Relaxed structures: P63mc BeO(10-10) on I-42d CdSiAs2(110)

4 cells of BeO(10-10) on 1 of CdSiAs2(110), with [2-423] along [1-11]; the film is strained by +1.5% and −4.5% in the plane and +0.6% along its normal. The learned potential PET-MAD placed the film on the substrate, for up to three pairs of terminations. DFT then relaxed up to 6 Å on each side of the interface, with the rest of the substrate held and the rest of the film rigid, and the same atoms of each slab alone.

The interface (22 As, 56 Be, 11 Cd, 56 O and 11 Si atoms), relaxed in r2SCAN+rVV10:
156
Lattice="6.8707 0 0 -1.8043 6.6295 0 0 0 51.2" pbc="T T F"
As 2.677 6.015 6.514
As -0.189 2.437 7.009
Cd 2.218 3.59 7.409
Si 6.366 0.138 7.465
As -0.794 5.722 8.895
Cd 1.731 6.607 8.983
Si 5.933 3.349 9.053
As 3.702 2.596 9.313
As 0.249 2.643 11.002
Cd 0.019 0.017 11.189
Si 2.505 3.314 11.199
As 2.62 5.673 11.33
As 3.515 2.352 13.095
Si 3.435 0 13.263
Cd -0.902 3.315 13.263
As -0.618 5.935 13.432
As 2.818 5.935 15.18
Si 0 0 15.349
Cd 2.533 3.315 15.349
As 0.08 2.352 15.518
As -0.822 5.667 17.266
Cd 3.435 0 17.435
Si -0.902 3.315 17.435
As 3.72 2.62 17.604
As 0.285 2.62 19.352
Cd 0 0 19.521
Si 2.533 3.315 19.521
As 2.613 5.667 19.689
As 3.515 2.352 21.438
Si 3.435 0 21.607
Cd -0.902 3.315 21.607
As -0.618 5.935 21.775
As 2.857 5.867 23.455
Si -1.8 6.624 23.681
Cd 2.542 3.243 23.788
As 0.048 2.346 23.875
As -0.745 5.652 25.544
Cd 3.48 0.048 25.596
Si 5.932 3.313 25.799
As 3.686 2.624 26.138
Cd 6.756 0.107 27.588
As 0.193 2.745 27.773
Si 2.424 3.592 27.929
As 2.538 5.868 27.869
O 2.857 3.276 29.654
Be 6.007 2.787 29.94
O 5.069 1.579 29.992
Be 1.644 6.083 29.95
O -1.469 6.554 29.963
Be 3.803 4.53 30.055
O 0.679 4.896 30.075
Be 1.244 1.105 30.201
Be 3.718 1.976 30.604
O 5.182 4.052 30.638
Be 5.808 0.374 30.677
O 2.691 0.761 30.655
O 0.544 2.397 30.739
Be 1.417 3.724 30.717
Be -0.685 5.325 30.66
O 3.051 5.697 30.771
O 3.921 2.411 32.229
Be 2.39 0.344 32.284
O 6.113 0.741 32.296
Be 0.205 2.011 32.312
Be 4.91 3.67 32.262
O 1.791 4.04 32.285
Be 2.749 5.326 32.312
O -0.407 5.718 32.287
Be 4.735 1.196 33.035
O 1.597 1.562 33.049
Be 2.571 2.838 33.047
O -0.586 3.231 33.039
Be 0.393 4.51 33.045
O 1.952 6.545 33.05
O 4.13 4.875 33.053
Be 5.099 6.16 33.054
Be 1.296 1.186 34.614
O 5.025 1.567 34.617
Be 5.998 2.844 34.614
O 2.856 3.225 34.617
Be 3.83 4.501 34.614
O 0.688 4.882 34.617
Be 1.661 6.158 34.614
O -1.481 6.539 34.617
Be 5.816 0.358 35.394
O 2.675 0.739 35.391
Be 3.647 2.015 35.394
O 0.506 2.396 35.391
Be 1.479 3.672 35.394
O 5.208 4.053 35.391
Be -0.69 5.33 35.394
O 3.039 5.711 35.391
Be 2.381 0.357 36.956
O 6.109 0.739 36.959
Be 0.212 2.015 36.956
O 3.941 2.396 36.959
Be 4.914 3.672 36.956
O 1.772 4.053 36.959
Be 2.745 5.33 36.956
O -0.397 5.711 36.959
Be 4.732 1.186 37.736
O 1.59 1.567 37.734
Be 2.563 2.844 37.736
O -0.579 3.225 37.734
Be 0.394 4.501 37.736
O 4.123 4.882 37.734
Be 5.096 6.158 37.736
O 1.955 6.539 37.734
Be 1.296 1.186 39.299
O 5.025 1.567 39.302
Be 5.998 2.844 39.299
O 2.856 3.225 39.302
Be 3.83 4.501 39.299
O 0.688 4.882 39.302
Be 1.661 6.158 39.299
O -1.481 6.539 39.302
Be 5.816 0.358 40.079
O 2.675 0.739 40.076
Be 3.647 2.015 40.079
O 0.506 2.396 40.076
Be 1.479 3.672 40.079
O 5.208 4.053 40.076
Be -0.69 5.33 40.079
O 3.039 5.711 40.076
O 6.113 0.742 41.641
O 3.944 2.4 41.641
O 1.775 4.057 41.641
O -0.394 5.715 41.641
Be 2.388 0.365 41.65
Be 0.219 2.022 41.65
Be 4.921 3.679 41.65
Be 2.752 5.337 41.65
Be 4.727 1.179 42.372
O 1.592 1.571 42.409
Be 2.559 2.836 42.372
O -0.576 3.228 42.409
Be 0.39 4.493 42.372
O 4.125 4.885 42.409
Be 5.092 6.151 42.372
O 1.957 6.543 42.409
O 5.029 1.573 43.989
O 2.861 3.23 43.989
O 0.692 4.887 43.989
O -1.477 6.545 43.989
Be 1.306 1.196 44.073
Be 6.007 2.853 44.073
Be 3.839 4.51 44.073
Be 1.67 6.168 44.073
Be 5.746 0.263 44.49
Be 3.577 1.92 44.49
Be 1.408 3.577 44.49
Be -0.761 5.235 44.49
O 2.683 0.75 44.73
O 0.515 2.408 44.73
O 5.217 4.065 44.73
O 3.048 5.722 44.73

The strained slab of P63mc BeO(10-10) alone (56 Be and 56 O atoms), relaxed in r2SCAN+rVV10:
112
Lattice="6.8707 0 0 -1.8043 6.6295 0 0 0 28" pbc="T T F"
O 5.046 1.565 6.605
O 2.877 3.222 6.605
O 0.708 4.88 6.605
O -1.46 6.537 6.605
Be 1.236 1.075 6.838
Be 5.938 2.733 6.838
Be 3.769 4.39 6.838
Be 1.601 6.047 6.838
Be 5.837 0.352 7.256
O 2.688 0.727 7.343
Be 3.668 2.009 7.256
O 0.519 2.385 7.343
Be 1.499 3.667 7.256
O 5.221 4.042 7.343
Be -0.67 5.324 7.256
O 3.053 5.7 7.343
O 6.124 0.728 8.932
O 3.956 2.386 8.932
O 1.787 4.043 8.932
O -0.382 5.701 8.932
Be 2.39 0.338 8.965
Be 0.222 1.995 8.965
Be 4.924 3.653 8.965
Be 2.755 5.31 8.965
Be 4.753 1.182 9.691
O 1.605 1.557 9.701
Be 2.585 2.839 9.691
O -0.564 3.215 9.701
Be 0.416 4.497 9.691
O 4.138 4.872 9.701
Be 5.118 6.154 9.691
O 1.969 6.529 9.701
Be 1.31 1.174 11.267
O 5.039 1.555 11.271
Be 6.012 2.832 11.267
O 2.87 3.212 11.271
Be 3.844 4.489 11.267
O 0.702 4.87 11.271
Be 1.675 6.146 11.267
O -1.467 6.527 11.271
Be 5.83 0.346 12.047
O 2.689 0.727 12.045
Be 3.661 2.003 12.047
O 0.52 2.384 12.045
Be 1.493 3.66 12.047
O 5.222 4.041 12.045
Be -0.676 5.318 12.047
O 3.053 5.699 12.045
Be 2.395 0.345 13.61
O 6.124 0.727 13.613
Be 0.226 2.003 13.61
O 3.955 2.384 13.613
Be 4.928 3.66 13.61
O 1.786 4.041 13.613
Be 2.759 5.318 13.61
O -0.383 5.699 13.613
Be 4.746 1.174 14.39
O 1.604 1.555 14.387
Be 2.577 2.832 14.39
O -0.565 3.213 14.387
Be 0.408 4.489 14.39
O 4.137 4.87 14.387
Be 5.11 6.146 14.39
O 1.969 6.527 14.387
Be 1.31 1.174 15.953
O 5.039 1.555 15.956
Be 6.012 2.832 15.953
O 2.87 3.212 15.956
Be 3.844 4.489 15.953
O 0.702 4.87 15.956
Be 1.675 6.146 15.953
O -1.467 6.527 15.956
Be 5.83 0.346 16.733
O 2.689 0.727 16.73
Be 3.661 2.003 16.733
O 0.52 2.384 16.73
Be 1.493 3.66 16.733
O 5.222 4.041 16.73
Be -0.676 5.318 16.733
O 3.053 5.699 16.73
Be 2.402 0.352 18.304
O 6.127 0.73 18.295
Be 0.233 2.01 18.304
O 3.958 2.388 18.295
Be 4.935 3.667 18.304
O 1.789 4.045 18.295
Be 2.766 5.325 18.304
O -0.38 5.702 18.295
Be 4.742 1.167 19.026
Be 2.573 2.824 19.026
Be 0.404 4.481 19.026
Be 5.106 6.139 19.026
O 1.606 1.559 19.062
O -0.562 3.216 19.062
O 4.14 4.873 19.062
O 1.971 6.531 19.062
O 5.044 1.561 20.643
O 2.875 3.218 20.643
O 0.706 4.875 20.643
O -1.463 6.533 20.643
Be 1.32 1.183 20.727
Be 6.021 2.841 20.727
Be 3.853 4.498 20.727
Be 1.684 6.156 20.727
Be 5.76 0.251 21.144
Be 3.591 1.908 21.144
Be 1.422 3.565 21.144
Be -0.747 5.223 21.144
O 2.697 0.738 21.384
O 0.529 2.396 21.384
O 5.231 4.053 21.384
O 3.062 5.71 21.384
